Relaxed surfaces of Ba3AgAu (Pnma)

Miller indices refer to the conventional cell with roughly a = 13.2 Å, b = 4.8 Å, c = 13.0 Å. A slab's termination, or an adsorbate's site, needn't be the most stable one. Unless it was free, the lattice is the bulk crystal's, which may come from another functional.

A (101) slab (12 Ag, 12 Au and 36 Ba atoms, net moment 0.7 μB), relaxed in r2SCAN+rVV10:
60
Lattice="4.7455 0 0 0 18.2402 0 0 0 42.5482" pbc="T T F"
Ba 3.559 17.746 7.898
Ba 1.186 3.961 8.312
Ba 1.186 12.582 9.007
Au 1.186 0.993 9.519
Ba 1.186 8.383 9.51
Ag 3.559 14.779 9.789
Ag 3.559 5.625 10.231
Au 3.559 10.678 10.315
Ba 1.186 16.51 11.249
Ba 3.559 2 11.526
Ba 1.186 5.208 12.642
Ba 3.559 13.034 12.949
Ba 3.559 9.086 13.135
Au 1.186 15.042 14.039
Ag 1.186 1.5 14.319
Au 3.559 6.194 14.553
Ag 1.186 10.84 15.037
Ba 3.559 17.127 14.953
Ba 3.559 3.34 16.056
Ba 1.186 7.341 16.372
Ba 1.186 13.927 16.966
Ba 3.559 10.5 17.634
Ba 1.186 0.448 18.21
Ag 3.559 16.152 18.452
Ag 3.559 7.115 18.819
Au 3.559 2.435 19.42
Au 1.186 11.662 19.572
Ba 1.186 4.64 19.692
Ba 1.186 14.843 20.729
Ba 1.186 8.474 20.876
Ba 3.559 18.158 21.672
Ba 3.559 11.788 21.82
Ba 3.559 3.751 22.856
Au 3.559 14.97 22.976
Au 1.186 5.957 23.128
Ag 1.186 1.277 23.729
Ag 1.186 10.48 24.096
Ba 3.559 7.944 24.338
Ba 1.186 16.131 24.914
Ba 3.559 12.704 25.582
Ba 3.559 1.05 26.176
Ba 1.186 5.052 26.492
Ag 3.559 15.792 27.511
Ba 1.186 9.505 27.595
Au 1.186 2.198 27.995
Ag 3.559 6.891 28.229
Au 3.559 11.59 28.509
Ba 1.186 17.546 29.414
Ba 1.186 13.598 29.599
Ba 3.559 3.184 29.906
Ba 1.186 6.392 31.022
Ba 3.559 10.122 31.299
Au 1.186 15.954 32.233
Ag 1.186 2.766 32.317
Ag 1.186 11.853 32.76
Ba 3.559 0.008 33.039
Au 3.559 7.398 33.029
Ba 3.559 14.049 33.541
Ba 3.559 4.43 34.236
Ba 1.186 8.885 34.65

A (110) slab (12 Ag, 12 Au and 36 Ba atoms, net moment 0.7 μB), relaxed in r2SCAN+rVV10:
60
Lattice="12.7943 0 0 0 13.8394 0 0 0 29.5954" pbc="T T F"
Ba 11.294 10.637 8.003
Ba 7.079 12.367 8.479
Ba 3.468 0.641 9.205
Ba 9.117 7.124 9.279
Ag 0.099 13.405 9.355
Ag 12.575 7.805 9.677
Ba 5.449 8.751 9.708
Ba 7.81 2.82 10.097
Au 8.857 10.204 10.079
Ba 12.105 4.253 10.358
Au 2.316 3.258 10.745
Ba 1.683 10.73 10.687
Au 4.759 11.793 10.667
Ag 6.361 5.732 11.249
Ba 10.16 13.079 11.308
Ag 6.356 0.118 11.513
Ba 2.449 6.428 11.591
Ba 0.69 0.997 12.337
Au 10.344 2.423 12.372
Ba 11.117 8.895 12.385
Au 3.978 9.343 12.545
Ba 4.682 3.008 12.889
Ba 7.152 10.67 12.858
Ba 9.039 5.295 13.403
Ag 0.123 11.705 13.569
Ag 12.673 6.086 13.775
Ba 3.85 12.586 13.782
Ba 5.642 7.129 14.306
Ba 8.156 1.163 14.53
Au 8.81 8.463 14.644
Au 2.413 1.719 14.952
Ba 1.759 9.019 15.066
Ba 12.039 3.053 15.29
Ag 6.275 4.096 15.82
Ba 10.247 11.436 15.813
Ag 6.52 12.317 16.026
Ba 2.642 4.888 16.192
Ba 11.079 7.174 16.707
Ba 0.755 13.352 16.738
Au 10.376 0.839 17.051
Ba 4.719 1.287 17.21
Au 3.947 7.76 17.224
Ba 7.088 9.186 17.258
Ba 8.847 3.754 18.005
Ag 12.753 10.065 18.083
Ag 12.758 4.45 18.346
Ba 3.763 10.943 18.288
Au 8.713 6.924 18.85
Au 11.156 12.229 18.929
Ba 8.081 13.291 18.908
Ba 5.708 5.929 19.237
Ba 1.413 7.363 19.498
Au 2.46 13.818 19.516
Ba 11.846 1.432 19.888
Ag 6.177 2.378 19.919
Ag 6.496 10.617 20.24
Ba 2.72 3.059 20.317
Ba 9.865 9.542 20.391
Ba 0.682 11.654 21.116
Ba 4.897 13.385 21.592

A (110) slab (20 Ag, 20 Au and 60 Ba atoms, net moment 1.8 μB), relaxed in r2SCAN+rVV10:
100
Lattice="12.7943 0 0 0 13.8394 0 0 0 38.511" pbc="T T F"
Ba 11.289 10.623 8.023
Ba 7.076 12.342 8.499
Ba 3.47 0.631 9.194
Ba 9.122 7.11 9.29
Ag 0.085 13.405 9.341
Ag 12.554 7.805 9.714
Ba 5.463 8.733 9.725
Ba 7.831 2.813 10.094
Au 8.851 10.186 10.113
Ba 12.098 4.237 10.313
Au 2.319 3.264 10.715
Ba 1.669 10.742 10.696
Au 4.758 11.788 10.689
Ag 6.405 5.73 11.25
Ba 10.159 13.066 11.317
Ag 6.352 0.114 11.509
Ba 2.435 6.431 11.577
Ba 0.704 1.005 12.31
Au 10.331 2.405 12.356
Ba 11.081 8.893 12.422
Au 3.996 9.366 12.528
Ba 4.69 3.029 12.859
Ba 7.155 10.66 12.919
Ba 9.058 5.283 13.425
Ag 0.07 11.716 13.546
Ag 12.646 6.079 13.784
Ba 3.892 12.623 13.801
Ba 5.674 7.145 14.282
Ba 8.121 1.09 14.519
Au 8.797 8.466 14.753
Au 2.418 1.721 14.935
Ba 1.76 9.058 14.997
Ba 11.992 2.99 15.246
Ag 6.406 4.025 15.674
Ba 10.226 11.399 15.84
Ba 2.488 4.912 16.023
Ag 6.526 12.252 16.124
Ba 0.756 13.303 16.607
Ba 11.076 7.173 16.775
Au 10.376 0.746 16.985
Au 4.01 7.811 17.062
Ba 4.726 1.384 17.252
Ba 7.154 9.087 17.507
Ag 0.09 10.117 17.884
Ba 8.938 3.64 18.049
Ba 3.892 11.021 18.241
Ag 12.687 4.522 18.355
Ba 5.645 5.561 18.752
Ba 8.109 13.282 19.052
Au 8.831 6.843 19.191
Au 2.434 0.085 19.32
Ba 1.712 7.485 19.459
Ba 12.042 1.367 19.759
Ag 6.29 2.406 20.156
Ba 10.29 9.747 20.27
Ba 2.541 3.287 20.462
Ag 6.487 10.651 20.627
Ba 0.757 11.681 21.004
Ba 11.123 5.544 21.259
Au 10.407 12.956 21.449
Au 3.978 6.182 21.526
Ba 4.678 13.594 21.736
Ba 7.153 7.464 21.904
Ag 0.129 8.515 22.387
Ba 8.886 2.016 22.488
Ba 3.828 9.368 22.671
Ag 0.009 2.903 22.837
Ba 5.595 3.938 23.265
Ba 8.157 11.709 23.514
Au 8.815 5.207 23.576
Au 2.4 12.301 23.758
Ba 1.724 5.838 23.992
Ba 12.071 13.622 24.229
Ag 6.249 0.849 24.727
Ba 10.29 8.144 24.71
Ag 6.467 9.051 24.965
Ba 2.661 1.645 25.086
Ba 0.758 10.107 25.592
Ba 11.087 3.899 25.652
Au 10.393 11.401 25.983
Ba 4.684 11.875 26.089
Au 3.934 4.522 26.155
Ba 7.102 5.923 26.201
Ba 8.832 0.497 26.934
Ag 12.749 6.814 27.002
Ba 3.762 7.701 27.194
Ag 0.008 1.198 27.261
Au 8.716 3.664 27.796
Au 11.155 8.979 27.822
Ba 8.066 10.025 27.815
Ba 5.701 2.691 28.198
Ba 1.434 4.115 28.417
Au 2.453 10.581 28.398
Ba 11.86 12.034 28.786
Ag 6.157 12.963 28.797
Ag 6.482 7.362 29.17
Ba 2.724 13.658 29.221
Ba 9.867 6.297 29.317
Ba 0.679 8.425 30.012
Ba 4.891 10.145 30.488

A (212) slab (16 Ag, 16 Au and 48 Ba atoms, net moment 1.3 μB), relaxed in r2SCAN+rVV10:
80
Lattice="15.9303 0 0 5.6546 15.0703 0 0 0 30.1563" pbc="T T F"
Ba 13.316 14.245 8.163
Ba 16.373 10.739 8.973
Ba 10.69 3.475 9.25
Ba 3.308 7.479 9.671
Ba 19.798 13.828 9.697
Ag 7.368 14.107 9.824
Au 7.817 1.866 9.893
Ba 4.423 1.288 10.024
Ag 12.613 6.259 9.987
Ba 6.339 10.599 10.065
Ba 16.104 2.59 10.352
Ba 6.617 4.914 10.491
Au 19.115 10.73 10.697
Au 12.992 1.621 10.785
Ag 14.023 12.144 10.844
Ag 3.169 4.326 10.902
Ba 10.453 12.224 11.003
Ba 15.907 14.978 11.016
Ba 9.728 7.616 11.388
Au 17.04 8.81 11.54
Au 6.451 7.921 11.902
Ba 13.792 8.759 12.018
Ba 12.819 4.357 12.615
Ag 20.466 12.176 12.74
Ag 9.463 4.568 12.827
Ba 7.165 14.412 13.048
Au 10.431 15.018 12.954
Ba 7.53 1.784 13.132
Ba 16.827 5.9 13.075
Ba 16.967 11.664 13.157
Ba 3.744 8.791 13.545
Ba 13.33 0.413 13.839
Ag 15.983 2.581 13.791
Ag 11.093 9.943 13.753
Ba 3.57 3.093 13.923
Ba 12.97 12.944 13.933
Ba 7.634 10.247 14.136
Au 15.715 14.761 14.17
Ba 6.807 5.934 14.643
Au 14.147 6.718 14.704
Au 3.578 6.073 15.453
Ba 10.917 6.856 15.514
Ba 10.091 2.543 16.021
Au 7.664 13.1 15.986
Ba 14.154 9.697 16.233
Ba 10.409 14.917 16.223
Ba 20.325 12.377 16.317
Ag 6.631 2.848 16.404
Ag 17.671 10.21 16.365
Ba 13.98 4 16.612
Ba 0.757 1.127 16.999
Ba 10.195 11.007 17.024
Ba 16.827 6.89 17.081
Ba 16.214 13.449 17.108
Au 12.948 12.843 17.202
Ag 8.262 8.223 17.329
Ag 13.188 0.614 17.417
Ba 4.906 8.433 17.542
Ba 3.932 4.032 18.139
Au 11.273 4.87 18.254
Au 16.614 3.981 18.616
Ba 7.996 5.174 18.768
Ba 7.472 12.883 19.14
Ba 7.271 0.567 19.153
Ag 3.702 0.647 19.312
Ag 14.555 8.465 19.254
Au 4.732 11.169 19.371
Au 14.54 2.061 19.459
Ba 11.107 7.876 19.666
Ba 17.551 10.201 19.805
Ba 11.386 2.191 20.092
Ba 13.302 11.503 20.132
Ag 5.112 6.532 20.169
Au 9.907 10.925 20.263
Ag 16.011 13.754 20.332
Ba 14.416 5.312 20.486
Ba 19.511 14.033 20.46
Ba 7.034 9.316 20.906
Ba 1.352 2.052 21.183
Ba 10.062 13.616 21.993

A (013) slab (16 Ag, 16 Au and 48 Ba atoms, net moment 1.7 μB), relaxed in r2SCAN+rVV10:
80
Lattice="13.0004 0 0 0 19.1408 0 0 0 27.0303" pbc="T T F"
Ba 9.687 4.902 8.12
Ba 9.814 14.473 8.12
Au 6.354 4.49 8.346
Ag 10.619 8.131 8.319
Au 0.147 14.061 8.346
Ag 8.882 17.701 8.319
Ba 5.121 7.535 8.377
Ba 1.379 17.106 8.377
Ba 6.959 1.321 8.459
Ba 12.541 10.891 8.459
Ba 11.271 0.875 8.916
Ba 8.229 10.445 8.916
Ba 3.298 3.426 9.035
Ba 3.202 12.997 9.035
Ba 0.55 6.779 9.346
Ba 5.95 16.35 9.346
Au 12.9 3.59 9.374
Au 6.601 13.161 9.374
Ag 2.596 9.565 9.843
Ag 3.904 19.136 9.843
Ag 8.916 1.934 11.18
Au 6.663 8.14 11.151
Ag 10.584 11.505 11.18
Au 12.838 17.71 11.151
Ba 7.02 4.831 11.451
Ba 10.014 8.043 11.54
Ba 12.481 14.402 11.451
Ba 9.487 17.614 11.54
Ba 1.29 1.416 11.635
Ba 5.21 10.986 11.635
Ba 11.453 4.207 12.174
Ba 8.048 13.778 12.174
Ba 3.552 7.085 12.305
Ba 2.949 16.655 12.305
Ba 5.862 0.749 12.523
Au 0.138 7.024 12.541
Ba 0.638 10.32 12.523
Au 6.362 16.595 12.541
Ag 3.905 3.591 12.619
Ag 2.595 13.161 12.619
Ag 9.096 5.505 14.411
Ag 10.405 15.075 14.411
Au 12.862 2.072 14.489
Ba 7.138 8.347 14.507
Au 6.638 11.642 14.489
Ba 12.362 17.917 14.507
Ba 9.449 2.011 14.725
Ba 10.052 11.581 14.725
Ba 1.547 4.888 14.857
Ba 4.953 14.459 14.857
Ba 11.711 7.68 15.396
Ba 7.79 17.25 15.396
Ba 2.987 1.052 15.49
Ba 3.513 10.623 15.49
Ba 5.981 4.264 15.58
Ba 0.519 13.835 15.58
Ag 4.084 7.161 15.85
Ag 2.416 16.732 15.85
Au 6.338 0.956 15.879
Au 0.162 10.526 15.879
Ag 9.096 9.101 17.187
Ag 10.404 18.671 17.187
Ba 12.451 2.316 17.684
Au 0.101 5.506 17.656
Ba 7.05 11.887 17.684
Au 6.399 15.076 17.656
Ba 9.702 5.67 17.995
Ba 9.798 15.24 17.995
Ba 1.729 8.221 18.114
Ba 4.771 17.791 18.114
Ba 6.041 7.775 18.571
Ba 0.459 17.345 18.571
Ag 2.381 0.965 18.711
Ba 7.88 1.56 18.653
Au 6.647 4.605 18.684
Ag 4.119 10.535 18.711
Ba 11.621 11.131 18.653
Au 12.854 14.176 18.684
Ba 3.313 4.194 18.91
Ba 3.187 13.764 18.91

A (211) slab (12 Ag, 12 Au and 36 Ba atoms, net moment 0.7 μB), relaxed in r2SCAN+rVV10 with the first 24 atoms held:
60
Lattice="13.6461 0 0 3.3005 15.7542 0 0 0 27.0804" pbc="T T F"
Au 9.325 2.609 11.453
Ba 12.302 0.89 11.614
Au 4.152 10.66 11.572
Ag 14.139 13.45 11.837
Ba 6.366 1.378 12.347
Ag 7.316 14.592 12.619
Ba 7.945 5.453 12.78
Ba 4.866 7.812 13.01
Ba 14.839 10.271 13.043
Ba 14.768 5.88 13.072
Ba 10.803 8.672 13.2
Ba 7.13 11.131 13.233
Ba 10.874 13.063 13.171
Ba 4.051 13.49 13.463
Ag 4.679 4.35 13.624
Ba 2.329 1.81 13.895
Ag 11.502 5.493 14.405
Ba 10.039 2.299 14.628
Au 7.844 8.283 14.671
Au 13.017 0.58 14.79
Au 7.674 0.096 15.124
Au 2.502 8.147 15.243
Ba 13.953 14.131 15.286
Ag 12.489 10.937 15.509
Ba 7.876 3.963 8.803
Ag 5.776 1.306 9.164
Ba 9.693 7.969 9.261
Ba 6.32 10.164 9.281
Ba 2.425 8.32 9.435
Ba 2.857 12.8 9.397
Ba 8.723 13.554 9.468
Ba 12.442 15.638 9.565
Ba 2.45 0.478 9.678
Ba 12.446 11.16 9.665
Ag 6.347 6.803 10.001
Ba 4 4.319 10.337
Ba 11.873 4.707 10.717
Au 5.794 13.122 10.705
Ag 13.041 8 10.822
Au 9.461 10.756 10.925
Au 1.069 3.073 11.172
Ba 8.032 14.665 16.077
Ag 5.678 12.092 16.252
Ba 6.29 2.921 16.382
Ba 13.156 7.794 16.604
Au 10.986 13.185 16.558
Ba 3.202 5.326 16.754
Ba 9.107 10.594 16.847
Ba 12.983 3.21 16.865
Ba 9.121 6.237 16.886
Ba 5.544 8.589 16.909
Ba 2.414 10.994 16.939
Ag 2.855 1.872 17.111
Ba 3.945 14.95 17.573
Ag 9.54 3.091 17.73
Au 6.12 5.667 18.088
Au 14.69 13.674 18.319
Ba 12.042 15.696 18.408
Ag 10.745 8.538 18.844
Ba 12.424 11.491 18.944

A (310) slab (16 Ag, 16 Au and 48 Ba atoms, net moment 0.8 μB), relaxed in r2SCAN+rVV10:
80
Lattice="12.7943 0 0 0 19.2792 0 0 0 28.4445" pbc="T T F"
Ba 0.432 17.772 8.345
Ag 0.846 14.391 8.386
Ba 2.054 11.311 8.575
Ba 12.032 2.589 8.836
Ba 8.799 5.402 8.752
Ba 4.149 15.271 8.861
Ba 11.037 9.042 8.974
Ag 12.509 6 9.29
Au 10.417 19.191 9.46
Ba 4.658 0.504 9.708
Ba 5.305 7.131 9.711
Ba 10.534 13.489 9.792
Ag 6.042 3.76 9.964
Ba 6.977 10.779 10.254
Ba 2.512 4.167 10.417
Au 1.527 1 10.456
Ba 8.211 17.069 10.558
Au 8.673 7.919 10.789
Ag 6.518 14.09 10.893
Au 2.501 17.532 10.864
Ag 0.058 11.294 11.246
Ba 8.799 1.982 11.494
Ba 1.578 8.245 11.623
Ba 0.906 14.78 11.626
Au 4.744 9.108 12.123
Ba 12.043 18.481 12.125
Ba 11.048 5.669 12.195
Ba 3.854 12.164 12.228
Ag 12.769 2.628 12.257
Au 10.464 15.651 12.422
Au 3.973 6.227 12.606
Ag 6.301 19.22 12.779
Ba 10.208 9.96 13.113
Ba 4.707 16.23 13.067
Ba 5.582 3.404 13.213
Ba 7.087 7.104 13.501
Ba 2.558 0.563 13.596
Ba 8.198 13.65 13.735
Ag 6.498 10.58 13.781
Au 8.754 4.231 13.995
Au 2.357 14.181 14.45
Ba 1.801 4.762 14.71
Ag 0.101 7.832 14.663
Ba 8.956 17.849 14.848
Ba 0.69 11.308 14.944
Ba 11.979 15.008 15.232
Ba 3.811 8.452 15.331
Ba 11.104 2.182 15.378
Ag 12.698 18.471 15.666
Au 10.37 12.185 15.839
Au 4.067 2.761 16.023
Ba 10.251 6.248 16.216
Ba 4.651 12.743 16.249
Ag 6.372 15.784 16.187
Au 11.141 9.304 16.321
Ba 5.646 19.21 16.32
Ba 7.303 3.632 16.819
Ba 7.975 10.167 16.821
Ba 2.401 16.43 16.95
Ag 6.455 7.118 17.199
Au 8.898 0.88 17.581
Ag 0.12 4.322 17.552
Au 2.276 10.493 17.656
Ba 1.814 1.343 17.887
Ba 8.909 14.245 18.028
Au 7.924 17.412 17.989
Ba 0.58 7.633 18.191
Ag 12.439 14.652 18.48
Ba 4.136 4.923 18.652
Ba 11.702 11.281 18.733
Ba 11.056 17.908 18.737
Au 4.02 18.5 18.985
Ag 6.112 12.412 19.154
Ba 4.639 9.37 19.47
Ba 10.546 3.141 19.584
Ba 5.635 15.823 19.608
Ba 2.401 13.01 19.692
Ba 8.451 7.101 19.869
Ba 6.829 0.64 20.1
Ag 7.244 4.021 20.059

A (301) slab (12 Ag, 12 Au and 36 Ba atoms, net moment 2 μB), relaxed in r2SCAN+rVV10 with the first 22 atoms held:
60
Lattice="4.7455 0 0 0 40.5249 0 0 0 28.1803" pbc="T T F"
Ba 3.559 17.911 12.004
Ba 1.186 14.272 12.071
Ba 1.186 1.622 12.487
Ba 3.559 26.786 12.502
Ba 1.186 23.337 12.98
Au 1.186 19.903 13.218
Ba 1.186 37.779 13.17
Au 3.559 40.098 13.417
Ag 1.186 8.687 13.692
Ag 1.186 29.112 13.747
Ba 3.559 11.291 14.117
Ba 1.186 33.011 14.064
Ag 3.559 15.19 14.433
Ag 3.559 35.615 14.488
Au 1.186 4.204 14.763
Ba 3.559 6.523 15.01
Au 3.559 24.399 14.963
Ba 3.559 20.965 15.201
Ba 3.559 2.156 15.693
Ba 1.186 17.516 15.679
Ba 3.559 30.03 16.109
Ba 1.186 26.39 16.176
Ba 3.559 6.065 8.028
Ba 1.186 30.115 8.361
Ba 3.559 15.195 8.51
Ba 1.186 11.194 8.681
Ba 1.186 25.734 9.077
Au 1.186 7.813 9.334
Au 3.559 28.106 9.434
Ag 1.186 17.117 9.86
Ba 1.186 20.842 9.865
Ag 1.186 37.306 9.941
Ba 3.559 39.743 9.968
Ag 3.559 3.158 10.386
Ag 3.559 23.524 10.516
Au 3.559 12.427 10.585
Ba 3.559 34.794 10.564
Au 1.186 32.503 10.774
Ba 3.559 8.971 11.178
Ba 1.186 5.39 11.585
Ba 3.559 30.516 11.645
Ba 1.186 13.786 16.535
Ba 3.559 38.912 16.595
Ba 1.186 35.331 17.003
Au 3.559 11.799 17.406
Ba 1.186 9.508 17.616
Au 1.186 31.874 17.595
Ag 1.186 20.778 17.664
Ag 1.186 0.619 17.795
Ba 1.186 4.559 18.213
Ag 3.559 6.996 18.239
Ba 3.559 23.46 18.316
Ag 3.559 27.185 18.32
Au 1.186 16.195 18.746
Au 3.559 36.489 18.846
Ba 3.559 18.568 19.103
Ba 3.559 33.108 19.5
Ba 1.186 29.106 19.67
Ba 3.559 14.187 19.82
Ba 1.186 38.237 20.152

A (401) slab (16 Ag, 16 Au and 48 Ba atoms, net moment 2.9 μB), relaxed in r2SCAN+rVV10 with the first 37 atoms held:
80
Lattice="4.7455 0 0 0 52.8028 0 0 0 30.3464" pbc="T T F"
Au 3.559 13.039 12.136
Ba 3.559 34.505 12.252
Ba 3.559 52.499 12.258
Ba 3.559 43.613 12.452
Ba 1.186 39.99 12.802
Ba 1.186 31.104 12.996
Ba 1.186 49.098 13.003
Au 1.186 17.761 13.118
Ba 3.559 20.092 13.184
Ag 1.186 2.112 13.319
Ba 1.186 6.024 13.332
Au 1.186 45.693 13.507
Ag 3.559 8.653 13.553
Ba 3.559 15.791 14.204
Ba 1.186 27.41 14.2
Ag 1.186 34.547 14.852
Au 3.559 50.31 14.897
Ba 3.559 37.177 15.073
Ag 3.559 41.088 15.085
Ba 1.186 23.109 15.22
Au 3.559 25.44 15.286
Ba 3.559 12.097 15.408
Ba 3.559 46.905 15.402
Ba 3.559 3.211 15.602
Ba 1.186 52.39 15.952
Ba 1.186 43.504 16.146
Ba 1.186 8.695 16.153
Au 1.186 30.161 16.268
Ba 3.559 32.492 16.334
Ag 1.186 14.513 16.469
Ba 1.186 18.424 16.482
Au 1.186 5.29 16.657
Ag 3.559 21.054 16.703
Ba 3.559 28.191 17.354
Ba 1.186 39.81 17.35
Au 3.559 9.908 18.047
Ag 1.186 46.948 18.002
Ba 1.186 2.627 7.849
Ba 3.559 12.044 8.856
Ba 1.186 51.139 8.921
Ag 1.186 9.736 8.991
Au 3.559 0.724 9.085
Ba 3.559 40.604 9.195
Ba 3.559 31.35 9.382
Ba 3.559 7.378 9.681
Ba 1.186 36.634 9.675
Au 1.186 5.161 10.082
Ba 1.186 46.361 10.089
Ag 1.186 42.642 10.376
Au 1.186 33.25 10.486
Ag 3.559 49.074 10.537
Ba 1.186 15.088 11.018
Ba 3.559 3.287 11.111
Au 3.559 37.998 11.483
Ba 3.559 24.836 11.869
Ag 3.559 28.761 11.991
Ba 1.186 10.679 12.149
Ag 1.186 22.4 12.062
Ag 3.559 0.558 18.026
Ba 3.559 49.649 18.337
Au 3.559 37.907 18.351
Ba 3.559 24.582 18.529
Ba 3.559 6.484 18.621
Ba 1.186 35.645 18.728
Ba 3.559 15.794 18.767
Ba 1.186 2.586 19.184
Ba 1.186 21.07 19.196
Ba 1.186 11.796 19.271
Au 1.186 42.412 19.324
Ag 3.559 33.19 19.526
Ba 3.559 44.807 19.501
Ag 1.186 26.889 19.579
Ba 1.186 30.759 19.686
Au 1.186 17.794 20.097
Ba 3.559 40.5 20.574
Au 3.559 22.403 20.947
Ag 3.559 13.456 21.068
Ba 3.559 19.201 21.938
Ba 1.186 24.243 22.122
Ba 1.186 15.379 22.372

A (011) slab (20 Ag, 20 Au and 60 Ba atoms, net moment 3 μB), relaxed in r2SCAN+rVV10:
100
Lattice="13.0004 0 0 0 13.6461 0 0 0 37.013" pbc="T T F"
Ba 12.412 2.914 8.005
Ba 7.089 9.737 8.005
Ba 7.573 1.931 8.06
Ba 11.927 8.754 8.06
Ag 2.49 1.5 8.811
Ag 4.011 8.323 8.811
Ba 3.138 4.826 9.245
Ba 3.363 11.649 9.245
Au 12.861 5.874 9.357
Au 6.639 12.697 9.357
Ba 9.449 5.688 9.459
Ba 10.052 12.511 9.459
Au 6.388 4.278 9.959
Au 0.113 11.101 9.959
Ag 10.356 2.166 10.54
Ag 9.145 8.989 10.54
Ba 4.987 1.481 11.066
Ba 1.513 8.304 11.066
Ba 0.577 0.472 11.36
Ba 5.924 7.295 11.36
Ba 12.459 4.52 12.282
Ba 7.042 11.343 12.282
Ba 7.948 3.581 12.714
Ba 11.552 10.404 12.714
Ag 2.531 2.87 12.943
Ag 3.969 9.693 12.943
Ba 9.991 0.503 13.787
Au 6.58 0.638 13.802
Ba 9.509 7.326 13.787
Au 12.921 7.461 13.802
Ba 3.019 6.068 14.253
Ba 3.481 12.891 14.253
Au 6.415 5.967 14.353
Au 0.085 12.79 14.353
Ag 10.476 3.812 15.12
Ag 9.025 10.635 15.12
Ba 5.046 2.992 15.465
Ba 1.455 9.815 15.465
Ba 0.618 2.115 15.758
Ba 5.882 8.938 15.758
Ba 12.41 6.151 16.798
Ba 7.091 12.974 16.798
Ba 7.94 5.255 17.133
Ba 11.56 12.079 17.133
Ag 2.547 4.474 17.42
Ag 3.953 11.297 17.42
Ba 10.006 2.178 18.243
Au 6.604 2.282 18.241
Ba 9.495 9.001 18.243
Au 12.897 9.105 18.241
Au 0.104 0.797 18.772
Ba 3.506 0.9 18.77
Au 6.396 7.62 18.772
Ba 2.994 7.723 18.77
Ag 10.454 5.427 19.593
Ag 9.047 12.25 19.593
Ba 5.06 4.646 19.88
Ba 1.44 11.469 19.88
Ba 0.591 3.75 20.215
Ba 5.909 10.574 20.215
Ba 7.118 0.964 21.255
Ba 12.383 7.787 21.255
Ba 11.546 0.087 21.548
Ba 7.955 6.91 21.548
Ag 2.524 6.09 21.893
Ag 3.976 12.913 21.893
Au 6.585 3.935 22.66
Au 12.915 10.758 22.66
Ba 9.982 3.834 22.76
Ba 9.519 10.657 22.76
Au 0.08 2.441 23.211
Ba 3.491 2.576 23.226
Au 6.42 9.264 23.211
Ba 3.009 9.399 23.226
Ag 9.031 0.208 24.07
Ag 10.469 7.031 24.07
Ba 5.052 6.321 24.299
Ba 1.448 13.144 24.299
Ba 0.542 5.381 24.731
Ba 5.959 12.204 24.731
Ba 7.077 2.607 25.653
Ba 12.424 9.43 25.653
Ba 11.488 1.598 25.947
Ba 8.013 8.421 25.947
Ag 3.856 0.913 26.473
Ag 2.645 7.736 26.473
Au 6.613 5.624 27.054
Au 12.888 12.447 27.054
Ba 3.552 4.213 27.554
Ba 2.949 11.036 27.554
Au 0.139 4.027 27.656
Au 6.361 10.85 27.656
Ba 9.863 5.076 27.768
Ba 9.638 11.899 27.768
Ag 8.99 1.579 28.202
Ag 10.511 8.402 28.202
Ba 5.912 0.164 29.008
Ba 1.073 1.147 28.953
Ba 0.589 6.987 29.008
Ba 5.427 7.97 28.953
